Relaxed point defects in MgZn4Se5 (P3m1)

Each is one defect in a periodic cell, named by the atoms that it adds and removes. Nearby atoms may have rearranged, and its site needn't be the most stable one. Unless it was free, the lattice is the bulk crystal's, which may come from another functional.

One interstitial S atom (Mg18SSe90Zn72, charge +2), loosely relaxed in r2SCAN:
181
Lattice="12.113 0 0 6.0565 10.4902 0 0 0 33.209" pbc="T T T"
Mg 7.972 0.01 0
Mg 16.102 6.935 0.001
Mg 12.088 7.009 0.003
Se 3.988 2.321 0.927
Se 8.045 2.329 0.936
Se 6.023 5.82 0.933
Se 10.058 5.825 0.92
Se 14.077 5.768 0.914
Se 11.98 9.359 0.889
Se 15.921 9.217 1.036
Se 12.053 2.465 1.123
Se 8.13 9.219 1.15
Mg 18.012 10.435 1.22
Zn 12.022 9.315 3.333
Zn 3.975 2.323 3.379
Zn 8.005 2.324 3.383
Zn 5.991 5.805 3.38
Zn 10.047 5.825 3.371
Zn 14.061 5.797 3.362
Zn 15.913 9.215 3.489
Zn 12.052 2.421 3.581
Zn 8.08 9.274 3.627
Se 18.053 10.464 4.149
Se 7.945 0.017 4.247
Se 5.994 3.486 4.205
Se 12.059 6.994 4.179
Se 4.006 0.022 4.266
Se 9.993 3.515 4.256
Se 14.112 3.5 4.271
Se 8.015 6.933 4.256
Se 16.086 6.918 4.253
Mg 4.016 0.018 6.847
Mg 8.017 0.012 6.825
Mg 12.059 0 6.781
Mg 6.024 3.503 6.788
Mg 10.047 3.515 6.839
Mg 8.044 6.982 6.841
Mg 12.081 7.006 6.766
Mg 16.11 6.978 6.83
Mg 14.113 3.514 6.85
Se 12.079 2.326 7.722
Se 8.028 9.338 7.717
Se 16.109 9.329 7.723
Se 4.019 2.348 7.771
Se 8.035 2.342 7.758
Se 6.023 5.824 7.758
Se 10.081 5.847 7.758
Se 14.08 5.846 7.764
Se 12.076 9.315 7.763
Zn 4.008 2.33 10.217
Zn 8.041 2.326 10.205
Zn 12.08 2.319 10.178
Zn 6.024 5.816 10.205
Zn 10.066 5.827 10.207
Zn 14.096 5.827 10.211
Zn 8.037 9.322 10.173
Zn 12.08 9.314 10.209
Zn 16.12 9.319 10.176
Se 6.034 3.496 11.019
Se 10.074 3.494 11.002
Se 14.099 3.495 11.006
Se 8.049 6.999 11
Se 12.087 6.993 11.022
Se 16.127 6.997 11.004
Se 10.062 10.486 11.004
Se 14.11 10.487 11.004
Se 18.142 10.487 10.997
Zn 0.013 0.02 13.454
Zn 4.048 0.019 13.458
Zn 8.091 0.02 13.457
Zn 2.03 3.516 13.459
Zn 6.069 3.518 13.468
Zn 10.109 3.515 13.456
Zn 4.051 7.016 13.458
Zn 8.088 7.016 13.456
Zn 12.124 7.014 13.469
Se 4.043 2.344 14.271
Se 8.084 2.345 14.27
Se 12.12 2.343 14.27
Se 6.064 5.845 14.272
Se 10.098 5.84 14.27
Se 14.141 5.842 14.27
Se 8.08 9.339 14.271
Se 12.121 9.342 14.27
Se 16.16 9.34 14.271
Zn 4.037 2.321 16.726
Zn 8.077 2.32 16.724
Zn 12.113 2.322 16.724
Zn 6.056 5.82 16.726
Zn 10.093 5.817 16.725
Zn 14.133 5.817 16.724
Zn 8.076 9.315 16.725
Zn 12.113 9.317 16.724
Zn 16.152 9.316 16.725
Se 2.026 3.493 17.531
Se 6.066 3.493 17.529
Se 10.102 3.492 17.531
Se 4.044 6.99 17.531
Se 8.083 6.99 17.531
Se 12.121 6.99 17.53
Se 6.065 10.487 17.53
Se 10.102 10.486 17.532
Se 14.14 10.486 17.531
Zn 0.054 0.017 19.982
Zn 4.092 0.016 19.984
Zn 8.129 0.016 19.982
Zn 2.071 3.515 19.982
Zn 6.108 3.514 19.98
Zn 10.147 3.511 19.983
Zn 4.09 7.012 19.982
Zn 8.127 7.01 19.983
Zn 12.166 7.011 19.982
Se 4.086 2.345 20.779
Se 8.122 2.344 20.779
Se 12.162 2.343 20.783
Se 6.103 5.84 20.779
Se 10.143 5.839 20.779
Se 14.18 5.843 20.78
Se 8.125 9.337 20.783
Se 12.165 9.337 20.782
Se 16.2 9.339 20.782
Zn 4.094 2.341 23.228
Zn 8.12 2.336 23.228
Zn 12.164 2.34 23.231
Zn 6.099 5.83 23.228
Zn 10.145 5.833 23.227
Zn 14.183 5.84 23.229
Zn 8.135 9.325 23.233
Zn 12.174 9.325 23.233
Zn 16.199 9.328 23.23
Se 0.057 0.006 24.019
Se 4.104 0.013 24.021
Se 8.135 0.01 24.043
Se 2.078 3.511 24.023
Se 6.113 3.507 24.041
Se 10.143 3.508 24.025
Se 4.093 7.006 24.047
Se 8.127 6.992 24.024
Se 12.166 6.999 24.038
Zn 0.086 0.028 26.459
Zn 4.166 0.037 26.465
Zn 8.17 0.027 26.494
Zn 6.134 3.52 26.493
Zn 10.139 3.546 26.47
Zn 2.125 3.554 26.467
Zn 4.127 7.023 26.498
Zn 8.166 6.973 26.467
Zn 12.193 7.015 26.488
Se 12.186 2.382 27.222
Se 8.182 9.328 27.199
Se 4.109 2.354 27.297
Se 8.15 2.354 27.313
Se 6.137 5.847 27.311
Se 10.175 5.849 27.336
Se 14.214 5.865 27.315
Se 12.211 9.342 27.304
Se 16.246 9.355 27.338
Zn 12.189 2.555 29.632
Zn 8.33 9.246 29.603
Zn 4.099 2.343 29.744
Zn 8.118 2.351 29.76
Zn 6.121 5.827 29.759
Zn 10.154 5.845 29.801
Zn 14.186 5.867 29.77
Zn 12.195 9.321 29.757
Zn 16.069 9.255 29.79
Se 0.104 0.029 30.178
Se 4.131 0.007 30.559
Se 8.121 0.034 30.631
Se 2.093 3.541 30.579
Se 6.107 3.51 30.616
Se 10.157 3.495 30.611
Se 4.109 6.986 30.633
Se 8.124 7.028 30.609
Se 12.17 7.011 30.618
S 0.826 0.387 32.201
Mg 3.872 0.026 33.123
Mg 14.079 3.428 33.156
Mg 6.018 3.484 33.204
Mg 10.045 3.493 33.194
Mg 8.031 6.971 33.192

One interstitial S atom (Mg18SSe90Zn72, charge -1, atomic moments summing to 0.7 μB), loosely relaxed in r2SCAN:
181
Lattice="12.113 0 0 6.0565 10.4902 0 0 0 33.209" pbc="T T T"
Mg 6.131 3.493 0.019
Mg 8.121 6.935 0.021
Mg 3.869 0.096 0.206
Se 8.153 2.319 0.93
Se 14.147 5.746 0.868
Se 6.065 5.828 0.932
Se 10.15 5.771 0.93
Se 16.211 9.346 0.874
Se 12.074 9.35 0.895
Se 12.17 2.29 1.025
Se 4.226 2.429 1.189
Se 8.085 9.115 1.198
Zn 14.139 5.792 3.304
Zn 12.097 9.319 3.335
Zn 16.164 9.311 3.312
Zn 8.092 2.315 3.373
Zn 12.143 2.296 3.438
Zn 6.065 5.803 3.374
Zn 10.108 5.797 3.372
Zn 4.088 2.35 3.564
Zn 8.063 9.231 3.572
Se 10.115 3.473 4.229
Se 4.039 6.981 4.176
Se 12.133 6.982 4.177
Se 14.14 10.466 4.18
Se 2.028 3.509 4.272
Se 6.134 3.51 4.302
Se 8.095 6.889 4.311
Se 6.04 10.458 4.275
Se 10.11 10.465 4.282
Mg 4.046 6.997 6.749
Mg 12.124 6.998 6.749
Mg 8.084 0.003 6.751
Mg 2.029 3.51 6.82
Mg 6.095 3.515 6.847
Mg 10.109 3.497 6.786
Mg 6.055 10.488 6.824
Mg 10.115 10.489 6.828
Mg 8.089 6.967 6.856
Se 14.143 5.85 7.736
Se 12.14 9.319 7.741
Se 16.144 9.319 7.739
Se 4.057 2.342 7.754
Se 8.106 2.319 7.756
Se 12.126 2.335 7.757
Se 6.043 5.847 7.783
Se 10.132 5.823 7.759
Se 8.087 9.323 7.757
Zn 4.036 2.329 10.191
Zn 8.079 2.321 10.196
Zn 12.11 2.328 10.193
Zn 6.043 5.828 10.222
Zn 10.101 5.821 10.198
Zn 14.129 5.829 10.177
Zn 8.073 9.32 10.193
Zn 12.114 9.319 10.181
Zn 16.143 9.32 10.179
Se 4.042 -0.001 11.004
Se 2.02 3.501 11.005
Se 6.062 3.491 11.011
Se 10.096 3.494 11.015
Se 8.08 6.99 11.01
Se 12.118 6.995 11.01
Se 16.14 6.999 11.017
Se 6.054 10.487 11.005
Se 14.132 10.485 11.011
Zn 0.011 0.012 13.46
Zn 4.051 0.012 13.459
Zn 8.087 0.011 13.464
Zn 2.032 3.512 13.46
Zn 6.069 3.508 13.464
Zn 10.107 3.508 13.466
Zn 4.046 7.008 13.467
Zn 8.089 7.006 13.464
Zn 12.126 7.007 13.463
Se 4.045 2.339 14.269
Se 8.083 2.338 14.271
Se 12.124 2.339 14.27
Se 6.064 5.837 14.27
Se 10.103 5.836 14.271
Se 14.138 5.837 14.273
Se 8.083 9.335 14.27
Se 12.12 9.333 14.272
Se 16.159 9.335 14.274
Zn 4.027 2.324 16.726
Zn 8.066 2.324 16.727
Zn 12.105 2.323 16.727
Zn 6.047 5.819 16.727
Zn 10.085 5.82 16.727
Zn 14.122 5.819 16.728
Zn 8.066 9.317 16.727
Zn 12.102 9.317 16.729
Zn 16.141 9.318 16.73
Se 6.05 3.491 17.531
Se 10.089 3.492 17.53
Se 14.126 3.491 17.532
Se 8.069 6.989 17.529
Se 12.106 6.989 17.531
Se 16.145 6.988 17.529
Se 10.086 10.487 17.53
Se 14.124 10.487 17.529
Se 18.164 10.486 17.53
Zn 0.002 0.006 19.99
Zn 4.035 0.008 19.99
Zn 8.077 0.007 19.988
Zn 2.02 3.5 19.992
Zn 6.059 3.502 19.989
Zn 10.097 3.502 19.988
Zn 4.04 6.999 19.989
Zn 8.078 7.002 19.987
Zn 12.112 6.999 19.99
Se 4.038 2.336 20.79
Se 8.076 2.336 20.783
Se 12.11 2.334 20.79
Se 6.058 5.832 20.781
Se 10.09 5.83 20.785
Se 14.129 5.831 20.78
Se 8.072 9.328 20.792
Se 12.108 9.331 20.777
Se 16.149 9.329 20.782
Zn 8.066 2.34 23.245
Zn 6.056 5.822 23.242
Zn 10.071 5.821 23.248
Zn 14.118 5.822 23.243
Zn 12.084 9.333 23.237
Zn 16.141 9.327 23.244
Zn 4.026 2.334 23.256
Zn 12.1 2.331 23.255
Zn 8.06 9.323 23.258
Se 8.055 0.009 24.013
Se 12.1 0.004 24.049
Se 14.119 3.501 24.05
Se 4.036 6.99 24.01
Se 12.092 6.999 24.014
Se 4.019 0.008 24.056
Se 6.05 3.501 24.058
Se 10.084 3.499 24.061
Se 8.064 6.994 24.06
Zn 4.004 0.032 26.537
Zn 8.043 0.039 26.474
Zn 12.094 0.023 26.529
Zn 6.055 3.529 26.536
Zn 10.093 3.513 26.541
Zn 14.117 3.524 26.53
Zn 8.066 7.014 26.539
Zn 12.076 7.026 26.476
Zn 16.154 7.007 26.47
Se 14.107 5.888 27.228
Se 16.097 9.332 27.228
Se 8.062 2.348 27.333
Se 12.105 2.346 27.328
Se 4.026 2.366 27.311
Se 10.081 5.846 27.334
Se 6.039 5.854 27.337
Se 8.045 9.341 27.328
Se 12.092 9.348 27.28
Zn 14.087 5.952 29.672
Zn 12.101 9.324 29.739
Zn 16.009 9.295 29.674
Zn 8.039 2.348 29.812
Zn 12.139 2.312 29.826
Zn 3.949 2.38 29.791
Zn 6.02 5.846 29.819
Zn 10.055 5.841 29.814
Zn 7.974 9.385 29.815
Se 4.041 0.004 30.521
Se 14.091 3.715 30.473
Se 17.942 10.422 30.487
Se 8.01 0.014 30.601
Se 6.017 3.511 30.637
Se 10.082 3.499 30.617
Se 8.043 7.026 30.638
Se 12.068 7.035 30.602
Se 16.105 7.017 30.594
S 2.106 1.099 32.169
Mg 2.17 3.336 33.131
Mg 6.254 10.42 33.147
Mg 10.2 3.437 33.2
Mg 12.139 6.995 33.195
Mg 16.145 6.991 33.19
Mg 14.137 10.475 33.193

One interstitial S atom (Mg18SSe90Zn72, charge +1, atomic moments summing to 0.7 μB), relaxed in r2SCAN:
181
Lattice="12.113 0 0 6.0565 10.4902 0 0 0 33.209" pbc="T T T"
Se 4.025 2.339 0.902
Se 8.058 2.356 0.909
Se 12.096 2.387 0.858
Se 14.131 5.84 0.926
Se 6.051 5.859 0.904
Se 10.092 5.867 0.877
Se 12.089 9.323 0.876
Se 16.109 9.344 0.871
Se 8.045 9.359 0.933
Zn 4.001 2.342 3.338
Zn 7.971 2.396 3.345
Zn 12.003 2.511 3.256
Zn 6.023 5.874 3.339
Zn 10.158 5.865 3.299
Zn 8.373 9.186 3.29
Zn 12.062 9.29 3.305
Zn 15.832 9.337 3.261
Zn 14.136 5.808 3.375
Se 4.112 0.023 4.209
Se 7.877 0.062 4.187
Se 14.072 3.46 4.185
Se 5.976 3.562 4.198
Se 9.98 3.608 4.186
Se 8.125 6.899 4.206
Se 12.131 6.996 4.198
Se 16.125 7.065 4.173
S 11.132 0.562 4.252
Se 6.688 9.81 4.956
Mg 8.122 0.026 6.767
Mg 10.124 3.441 6.77
Mg 2.039 3.479 6.777
Mg 6.06 3.511 6.79
Mg 8.146 6.924 6.82
Mg 4.074 7.02 6.767
Mg 12.15 6.986 6.798
Mg 10.168 10.48 6.808
Mg 6.208 10.374 7.465
Se 4.054 2.32 7.73
Se 8.084 2.344 7.726
Se 6.079 5.846 7.733
Se 10.168 5.763 7.74
Se 14.182 5.815 7.708
Se 12.191 9.318 7.731
Se 12.152 2.337 7.779
Se 16.121 9.304 7.81
Se 8.332 9.181 7.94
Zn 4.041 2.324 10.193
Zn 8.077 2.325 10.188
Zn 12.126 2.35 10.241
Zn 6.059 5.815 10.197
Zn 10.12 5.802 10.194
Zn 14.137 5.814 10.17
Zn 12.128 9.311 10.185
Zn 16.113 9.286 10.262
Zn 8.159 9.261 10.382
Se 8.071 0.008 11.02
Se 2.04 3.498 11.013
Se 6.062 3.489 11.001
Se 10.096 3.481 11.016
Se 4.044 6.961 11.018
Se 12.13 6.985 10.998
Se 6.078 10.466 10.985
Se 4.094 0.015 11.051
Se 8.095 6.922 11.054
Zn 0.02 0.001 13.473
Zn 4.074 0.015 13.505
Zn 8.088 0.011 13.476
Zn 2.038 3.506 13.474
Zn 6.074 3.504 13.468
Zn 10.108 3.497 13.475
Zn 4.053 6.992 13.476
Zn 8.1 6.977 13.511
Zn 12.137 6.999 13.463
Se 4.051 2.342 14.28
Se 8.084 2.335 14.276
Se 12.128 2.328 14.269
Se 6.064 5.826 14.281
Se 10.124 5.821 14.28
Se 14.144 5.829 14.276
Se 8.094 9.323 14.271
Se 12.135 9.319 14.283
Se 16.164 9.325 14.269
Zn 4.031 2.326 16.736
Zn 8.066 2.323 16.733
Zn 12.106 2.316 16.732
Zn 6.046 5.814 16.737
Zn 10.091 5.816 16.735
Zn 14.122 5.817 16.733
Zn 8.069 9.311 16.732
Zn 12.107 9.312 16.738
Zn 16.144 9.312 16.732
Se 6.054 3.489 17.545
Se 10.092 3.489 17.538
Se 14.127 3.49 17.539
Se 4.032 6.985 17.539
Se 8.072 6.983 17.537
Se 12.111 6.986 17.545
Se 6.055 10.48 17.536
Se 10.091 10.485 17.538
Se 14.13 10.484 17.538
Zn 0.005 0.005 19.992
Zn 4.042 0.004 19.993
Zn 8.082 0.004 19.993
Zn 2.022 3.501 19.994
Zn 6.061 3.5 19.999
Zn 10.099 3.499 19.994
Zn 4.042 6.999 19.994
Zn 8.081 6.998 19.993
Zn 12.118 6.997 19.999
Se 4.037 2.332 20.798
Se 8.077 2.332 20.8
Se 12.114 2.331 20.799
Se 6.058 5.831 20.797
Se 10.094 5.827 20.799
Se 14.133 5.828 20.8
Se 8.075 9.326 20.797
Se 12.115 9.327 20.798
Se 16.153 9.327 20.798
Zn 6.048 5.824 23.25
Zn 4.028 2.327 23.251
Zn 8.067 2.327 23.253
Zn 12.104 2.326 23.252
Zn 10.085 5.823 23.251
Zn 14.124 5.824 23.253
Zn 8.066 9.321 23.25
Zn 12.105 9.321 23.251
Zn 16.142 9.321 23.251
Se 4.032 -0.001 24.055
Se 6.05 3.497 24.055
Se 10.089 3.496 24.059
Se 14.126 3.495 24.056
Se 8.069 6.993 24.056
Se 12.107 6.993 24.054
Se 16.146 6.994 24.057
Se 14.127 10.489 24.058
Se 18.164 10.489 24.057
Zn 4.04 0.013 26.508
Zn 8.083 0.013 26.512
Zn 12.116 0.017 26.512
Zn 6.06 3.512 26.507
Zn 10.102 3.511 26.514
Zn 14.136 3.507 26.51
Zn 8.079 7.009 26.509
Zn 12.118 7.007 26.506
Zn 16.159 7.011 26.511
Se 4.039 2.341 27.315
Se 8.075 2.343 27.312
Se 12.114 2.341 27.328
Se 6.058 5.839 27.32
Se 10.094 5.841 27.314
Se 14.135 5.838 27.308
Se 8.073 9.336 27.32
Se 12.113 9.335 27.312
Se 16.154 9.337 27.327
Zn 4.027 2.331 29.761
Zn 8.054 2.335 29.754
Zn 12.097 2.328 29.776
Zn 6.044 5.827 29.766
Zn 10.08 5.829 29.758
Zn 14.122 5.826 29.751
Zn 8.06 9.325 29.764
Zn 12.097 9.323 29.757
Zn 16.136 9.325 29.775
Se 4.025 0.002 30.592
Se 8.058 0.009 30.584
Se 12.103 0 30.616
Se 6.043 3.502 30.601
Se 10.075 3.502 30.584
Se 14.124 3.501 30.586
Se 8.066 6.999 30.597
Se 12.107 6.993 30.578
Se 16.139 6.994 30.593
Mg 8.032 0.035 33.141
Mg 10.054 3.533 33.14
Mg 14.142 3.528 33.146
Mg 12.128 6.995 33.135
Mg 4.02 0.014 33.152
Mg 12.076 0.038 33.183
Mg 6.04 3.52 33.168
Mg 8.061 7.024 33.158
Mg 16.135 6.998 33.155

One interstitial Fe atom (FeMg18Se90Zn72, charge +2, atomic moments summing to 3.8 μB), relaxed in r2SCAN:
181
Lattice="12.113 0 0 6.0565 10.4902 0 0 0 33.209" pbc="T T T"
Se 4.033 2.33 0.9
Se 8.069 2.332 0.939
Se 12.104 2.332 0.9
Se 6.053 5.823 0.939
Se 10.084 5.823 0.939
Se 14.126 5.828 0.9
Se 8.071 9.318 0.9
Se 12.109 9.322 0.901
Se 16.144 9.322 0.901
Zn 4.031 2.327 3.313
Zn 12.092 2.328 3.313
Zn 14.118 5.827 3.317
Zn 8.063 9.304 3.314
Zn 12.107 9.31 3.317
Zn 16.122 9.306 3.318
Zn 8.061 2.318 3.364
Zn 6.04 5.817 3.364
Zn 10.081 5.817 3.364
Se 18.158 10.483 4.149
Se 6.035 3.482 4.219
Se 10.094 3.482 4.221
Se 14.121 3.489 4.159
Se 8.064 6.999 4.22
Se 12.107 6.989 4.182
Se 16.134 6.988 4.186
Se 10.082 10.485 4.155
Se 14.119 10.476 4.187
Mg 14.123 3.554 6.683
Mg 12.11 6.992 6.729
Mg 16.128 6.991 6.734
Mg 10.143 10.459 6.676
Mg 14.118 10.474 6.735
Mg 18.092 10.451 6.664
Mg 6.061 3.501 6.766
Mg 10.062 3.5 6.768
Mg 8.062 6.965 6.767
Se 8.064 2.311 7.729
Se 6.032 5.832 7.729
Se 10.097 5.832 7.727
Se 14.118 5.828 7.723
Se 12.104 9.314 7.722
Se 16.135 9.316 7.724
Se 3.967 2.292 7.782
Se 12.168 2.281 7.778
Se 8.06 9.406 7.771
Fe 1.992 1.145 9.152
Zn 8.066 2.29 10.167
Zn 6.018 5.841 10.167
Zn 10.108 5.838 10.165
Zn 14.11 5.844 10.16
Zn 12.121 9.295 10.16
Zn 16.092 9.291 10.162
Zn 4.176 2.403 10.302
Zn 11.96 2.369 10.31
Zn 8.042 9.184 10.31
Se 4.006 0.013 10.975
Se 2.01 3.449 10.962
Se 6.119 3.535 11.043
Se 10.023 3.533 11.038
Se 8.069 6.921 11.033
Se 12.102 6.986 11.002
Se 16.131 6.98 10.998
Se 14.111 10.481 10.998
Se 18.154 10.483 11.003
Zn 0.007 0.009 13.545
Zn 4.032 0.009 13.516
Zn 8.076 0.008 13.48
Zn 2.02 3.492 13.505
Zn 6.072 3.511 13.542
Zn 10.083 3.513 13.535
Zn 4.042 6.996 13.48
Zn 8.078 6.985 13.531
Zn 12.112 6.996 13.482
Se 14.13 5.824 14.242
Se 12.109 9.328 14.245
Se 4.036 2.335 14.263
Se 8.076 2.325 14.285
Se 12.11 2.34 14.269
Se 6.049 5.837 14.285
Se 10.099 5.836 14.285
Se 8.076 9.323 14.27
Se 16.146 9.325 14.253
Zn 14.119 5.815 16.738
Zn 12.097 9.318 16.739
Zn 16.14 9.316 16.745
Zn 4.021 2.319 16.765
Zn 8.059 2.314 16.771
Zn 12.097 2.323 16.768
Zn 6.036 5.819 16.771
Zn 10.084 5.819 16.771
Zn 8.062 9.311 16.769
Se 6.043 3.488 17.538
Se 10.08 3.488 17.539
Se 14.121 3.49 17.533
Se 8.063 6.983 17.539
Se 12.111 6.991 17.525
Se 16.131 6.99 17.528
Se 10.083 10.482 17.533
Se 14.12 10.473 17.529
Se 18.16 10.483 17.532
Zn -0.001 0 20.014
Zn 4.04 0 20.015
Zn 8.075 -0.001 20.009
Zn 6.057 3.497 20.017
Zn 10.095 3.498 20.018
Zn 14.132 3.5 20.015
Zn 8.075 6.995 20.018
Zn 12.115 6.995 20.006
Zn 16.15 6.996 20.008
Se 4.034 2.329 20.802
Se 8.073 2.327 20.802
Se 12.111 2.328 20.803
Se 6.052 5.827 20.802
Se 10.093 5.828 20.802
Se 14.129 5.828 20.802
Se 8.073 9.325 20.803
Se 12.112 9.321 20.802
Se 16.146 9.322 20.803
Zn 4.021 2.318 23.275
Zn 8.06 2.319 23.273
Zn 12.099 2.318 23.275
Zn 6.041 5.816 23.273
Zn 10.08 5.816 23.273
Zn 14.116 5.816 23.274
Zn 8.06 9.314 23.275
Zn 12.098 9.312 23.274
Zn 16.135 9.312 23.274
Se 6.044 3.487 24.069
Se 10.084 3.488 24.069
Se 14.121 3.489 24.073
Se 8.064 6.985 24.069
Se 12.102 6.985 24.071
Se 16.14 6.985 24.07
Se 10.084 10.482 24.073
Se 14.12 10.482 24.07
Se 18.158 10.481 24.072
Zn 0.006 0.007 26.537
Zn 4.044 0.007 26.538
Zn 8.082 0.006 26.535
Zn 2.025 3.504 26.537
Zn 6.063 3.505 26.533
Zn 10.099 3.504 26.533
Zn 4.043 7.001 26.535
Zn 8.082 7 26.533
Zn 12.12 7.001 26.536
Se 4.041 2.335 27.338
Se 8.076 2.333 27.338
Se 12.112 2.335 27.338
Se 6.058 5.831 27.338
Se 10.096 5.831 27.339
Se 14.133 5.831 27.341
Se 8.076 9.325 27.339
Se 12.115 9.328 27.341
Se 16.152 9.327 27.341
Zn 4.02 2.316 29.788
Zn 8.056 2.317 29.787
Zn 12.092 2.316 29.788
Zn 6.039 5.811 29.788
Zn 10.074 5.811 29.788
Zn 14.113 5.813 29.791
Zn 8.057 9.307 29.789
Zn 12.095 9.307 29.792
Zn 16.131 9.308 29.792
Se 6.042 3.485 30.617
Se 10.078 3.485 30.617
Se 14.117 3.484 30.608
Se 8.06 6.979 30.617
Se 12.095 6.979 30.614
Se 16.139 6.98 30.613
Se 10.08 10.478 30.608
Se 14.117 10.481 30.613
Se 18.155 10.478 30.609
Mg 8.069 0.007 33.169
Mg 6.057 3.498 33.174
Mg 10.077 3.499 33.174
Mg 14.125 3.496 33.161
Mg 4.04 6.986 33.169
Mg 8.068 6.978 33.174
Mg 12.097 6.985 33.17
Mg 10.089 10.486 33.161
Mg 18.162 10.487 33.163

One interstitial Fe atom (FeMg18Se90Zn72, atomic moments summing to 3.4 μB), relaxed in r2SCAN:
181
Lattice="12.113 0 0 6.0565 10.4902 0 0 0 33.209" pbc="T T T"
Mg 8.123 0.01 0.008
Mg 4.072 7.027 0.004
Se 4.05 2.338 0.933
Se 8.081 2.342 0.932
Se 12.126 2.273 0.863
Se 6.069 5.825 0.931
Se 10.107 5.839 0.919
Se 14.148 5.852 0.919
Se 12.141 9.327 0.921
Se 8.024 9.369 0.873
Se 16.289 9.402 0.98
Fe 0.13 0.096 2.266
Zn 4.047 2.334 3.385
Zn 8.067 2.335 3.383
Zn 6.059 5.813 3.381
Zn 10.1 5.825 3.378
Zn 14.099 5.808 3.374
Zn 12.088 9.3 3.375
Zn 12.115 2.353 3.475
Zn 8.104 9.31 3.466
Zn 16.036 9.253 3.518
Se 4.042 0.007 4.213
Se 8.017 0.011 4.22
Se 2.029 3.49 4.215
Se 6.06 3.496 4.22
Se 10.087 3.5 4.205
Se 4.018 6.929 4.218
Se 8.08 6.981 4.201
Se 12.109 6.987 4.209
Se 18.047 10.389 4.547
Mg 4.071 0.022 6.801
Mg 8.085 0.022 6.806
Mg 2.054 3.52 6.801
Mg 6.076 3.511 6.804
Mg 10.098 3.516 6.792
Mg 4.06 6.994 6.803
Mg 8.09 6.995 6.788
Mg 12.129 7.004 6.794
Mg 0.028 0.021 7.141
Se 10.111 5.843 7.741
Se 14.15 5.847 7.746
Se 12.135 9.333 7.745
Se 4.059 2.346 7.755
Se 8.095 2.347 7.754
Se 12.133 2.414 7.788
Se 6.078 5.842 7.753
Se 8.151 9.307 7.788
Se 16.125 9.312 7.791
Zn 4.044 2.333 10.215
Zn 8.079 2.334 10.214
Zn 12.117 2.358 10.242
Zn 6.062 5.829 10.212
Zn 10.1 5.831 10.198
Zn 14.133 5.832 10.201
Zn 8.102 9.314 10.243
Zn 12.118 9.322 10.201
Zn 16.135 9.314 10.244
Se 0.009 0.006 10.999
Se 4.056 0.008 11.019
Se 8.072 0.009 11.018
Se 2.035 3.509 11.019
Se 6.064 3.502 11.012
Se 10.093 3.51 11.019
Se 4.044 6.986 11.019
Se 8.085 6.987 11.02
Se 12.119 6.997 11.011
Zn 0.017 0.015 13.468
Zn 4.058 0.015 13.474
Zn 8.09 0.016 13.473
Zn 2.038 3.514 13.474
Zn 6.073 3.511 13.47
Zn 10.107 3.513 13.473
Zn 4.054 7.005 13.473
Zn 8.092 7.004 13.474
Zn 12.129 7.009 13.469
Se 4.052 2.342 14.275
Se 8.087 2.343 14.275
Se 12.126 2.342 14.273
Se 6.069 5.838 14.275
Se 10.108 5.839 14.274
Se 14.144 5.841 14.274
Se 8.088 9.336 14.273
Se 12.127 9.335 14.276
Se 16.165 9.336 14.274
Zn 4.036 2.329 16.73
Zn 8.073 2.328 16.73
Zn 12.11 2.327 16.731
Zn 6.054 5.823 16.731
Zn 10.093 5.825 16.73
Zn 14.129 5.824 16.73
Zn 8.073 9.319 16.731
Zn 12.111 9.32 16.731
Zn 16.148 9.32 16.732
Se 4.039 0 17.535
Se 8.075 0 17.534
Se 2.02 3.496 17.535
Se 6.058 3.496 17.537
Se 10.095 3.497 17.535
Se 4.038 6.991 17.535
Se 8.077 6.99 17.535
Se 12.114 6.992 17.538
Se 6.058 10.489 17.532
Zn 0.007 0.006 19.987
Zn 4.044 0.005 19.989
Zn 8.085 0.005 19.988
Zn 2.025 3.502 19.989
Zn 6.064 3.503 19.989
Zn 10.103 3.501 19.989
Zn 4.046 7.001 19.989
Zn 8.083 7.001 19.989
Zn 12.121 7 19.99
Se 4.043 2.334 20.788
Se 8.081 2.334 20.788
Se 12.118 2.333 20.793
Se 6.062 5.832 20.787
Se 10.1 5.831 20.788
Se 14.137 5.832 20.788
Se 8.079 9.329 20.793
Se 12.119 9.329 20.788
Se 16.158 9.329 20.793
Zn 4.04 2.331 23.24
Zn 8.068 2.332 23.239
Zn 12.112 2.33 23.246
Zn 6.055 5.818 23.239
Zn 10.095 5.827 23.24
Zn 14.126 5.827 23.24
Zn 8.075 9.323 23.246
Zn 12.111 9.318 23.24
Zn 16.148 9.322 23.245
Se 0.001 0 24.047
Se 4.044 0.003 24.041
Se 8.071 0.003 24.036
Se 2.025 3.5 24.041
Se 10.09 3.498 24.037
Se 4.039 6.987 24.036
Se 8.075 6.988 24.037
Se 6.056 3.496 24.062
Se 12.114 6.993 24.06
Zn 0.012 0.009 26.507
Zn 4.064 0.013 26.494
Zn 8.075 0.006 26.488
Zn 2.042 3.516 26.494
Zn 6.069 3.506 26.523
Zn 10.093 3.509 26.489
Zn 4.041 6.993 26.487
Zn 8.083 6.99 26.488
Zn 12.129 7.006 26.52
Se 4.044 2.335 27.326
Se 8.085 2.327 27.327
Se 12.121 2.355 27.281
Se 6.056 5.839 27.325
Se 10.099 5.832 27.316
Se 14.144 5.832 27.337
Se 8.099 9.321 27.281
Se 12.122 9.335 27.339
Se 16.144 9.321 27.288
Zn 12.107 2.382 29.724
Zn 8.123 9.286 29.724
Zn 16.088 9.285 29.73
Zn 4.03 2.32 29.782
Zn 8.067 2.316 29.785
Zn 6.045 5.819 29.781
Zn 10.086 5.819 29.772
Zn 14.131 5.82 29.799
Zn 12.111 9.317 29.801
Se 6.052 10.483 30.355
Se 2.015 3.49 30.614
Se 6.052 3.49 30.611
Se 10.092 3.492 30.605
Se 4.038 6.996 30.633
Se 8.073 6.989 30.606
Se 12.108 6.984 30.604
Se 10.091 10.483 30.617
Se 14.137 10.482 30.638
Mg 0.045 0.03 32.803
Mg 4.065 0.018 33.187
Mg 2.051 3.513 33.183
Mg 6.061 3.497 33.177
Mg 10.081 3.503 33.174
Mg 8.07 6.984 33.175
Mg 12.123 6.999 33.168
